Relaxed surfaces of VGaTi2O8 (Pc)

Miller indices refer to the conventional cell with roughly a = 9.0 Å, b = 5.5 Å, c = 4.9 Å, beta = 90.3°. A slab's termination, or an adsorbate's site, needn't be the most stable one. Unless it was free, the lattice is the bulk crystal's, which may come from another functional.

A (010) slab (4 Ga, 32 O, 8 Ti and 4 V atoms), relaxed in r2SCAN+rVV10:
48
Lattice="4.8255 0 0 -0.0193 8.9894 0 0 0 24.4795" pbc="T T F"
O 0.624 0.417 6.613
O 2.329 3.703 7.212
O 4.61 5.595 7.293
O 2.778 7.868 7.284
V 1.449 8.863 7.83
Ti 1.05 4.552 8.098
Ga 3.227 2.693 8.446
Ti 3.7 6.712 8.391
O 2.136 1.232 8.764
O 0.147 3.048 8.784
O 0.398 7.839 8.848
O 2.104 5.826 8.94
O 4.527 5.611 10.019
O 2.555 3.409 10.081
O 2.829 7.843 10.171
O 4.384 1.057 10.279
Ga 1.087 2.206 10.389
Ti 1.174 6.747 10.525
V 3.511 0.041 11.271
Ti 3.574 4.429 11.307
O 2.023 0.986 11.579
O 0.281 3.427 11.641
O 0.302 7.954 11.621
O 1.993 5.563 11.672
O 2.694 3.427 12.839
O 4.406 5.563 12.807
O 4.436 0.986 12.901
O 2.715 7.954 12.859
V 1.098 0.041 13.209
Ti 1.161 4.429 13.172
Ti 3.587 6.747 13.955
Ga 3.5 2.206 14.09
O 1.971 1.057 14.201
O 0.416 7.843 14.309
O 0.142 3.409 14.398
O 2.114 5.611 14.46
O 4.517 5.826 15.539
O 2.811 7.839 15.631
O 4.548 1.232 15.715
O 2.559 3.048 15.696
Ga 0.814 2.693 16.033
Ti 1.288 6.712 16.088
Ti 3.462 4.552 16.381
V 3.862 8.863 16.649
O 2.198 5.595 17.186
O 0.365 7.868 17.196
O 4.742 3.703 17.268
O 3.036 0.417 17.866

A (010) slab (6 Ga, 48 O, 12 Ti and 6 V atoms), relaxed in r2SCAN+rVV10 with the first 36 atoms held:
72
Lattice="4.8255 0 0 -0.0193 8.9894 0 0 0 29.9647" pbc="T T F"
V 3.587 0.034 11.262
Ti 3.606 4.395 11.279
O 2.079 0.984 11.607
O 0.371 3.457 11.644
O 2.022 5.547 11.599
O 0.325 7.988 11.595
O 2.784 3.457 12.835
O 4.492 0.984 12.873
O 4.435 5.547 12.88
O 2.738 7.988 12.885
V 1.174 0.034 13.218
Ti 1.193 4.395 13.201
Ga 3.614 2.261 14.049
Ti 3.583 6.696 13.981
O 1.97 1.127 14.277
O 0.435 7.851 14.285
O 0.405 3.238 14.378
O 2.012 5.748 14.354
O 2.818 3.238 15.587
O 4.424 5.748 15.61
O 4.383 1.127 15.688
O 2.847 7.851 15.68
Ga 1.201 2.261 15.916
Ti 1.17 6.696 15.984
V 3.587 0.034 16.747
Ti 3.606 4.395 16.764
O 2.079 0.984 17.092
O 0.371 3.457 17.13
O 2.022 5.547 17.085
O 0.325 7.988 17.08
O 2.784 3.457 18.32
O 4.492 0.984 18.358
O 4.435 5.547 18.365
O 2.738 7.988 18.37
V 1.174 0.034 18.703
Ti 1.193 4.395 18.686
O 0.669 0.422 6.6
O 2.387 3.676 7.196
O 4.642 5.584 7.282
O 2.819 7.865 7.277
V 1.487 8.858 7.818
Ti 1.1 4.537 8.061
Ga 3.285 2.664 8.435
Ti 3.738 6.7 8.383
O 2.169 1.223 8.762
O 0.197 3.062 8.785
O 0.431 7.835 8.827
O 2.129 5.817 8.915
O 4.539 5.631 10.03
O 2.616 3.379 10.072
O 2.862 7.853 10.172
O 4.418 1.079 10.254
Ga 1.141 2.188 10.407
Ti 1.211 6.741 10.508
Ti 3.624 6.741 19.457
Ga 3.554 2.188 19.558
O 2.005 1.079 19.711
O 0.449 7.853 19.793
O 0.203 3.379 19.893
O 2.127 5.631 19.935
O 4.542 5.817 21.049
O 2.844 7.835 21.138
O 4.582 1.223 21.202
O 2.61 3.062 21.18
Ga 0.872 2.664 21.53
Ti 1.325 6.7 21.582
Ti 3.513 4.537 21.904
V 3.9 8.858 22.146
O 2.23 5.584 22.683
O 0.406 7.865 22.687
O 4.8 3.676 22.768
O 3.081 0.422 23.364
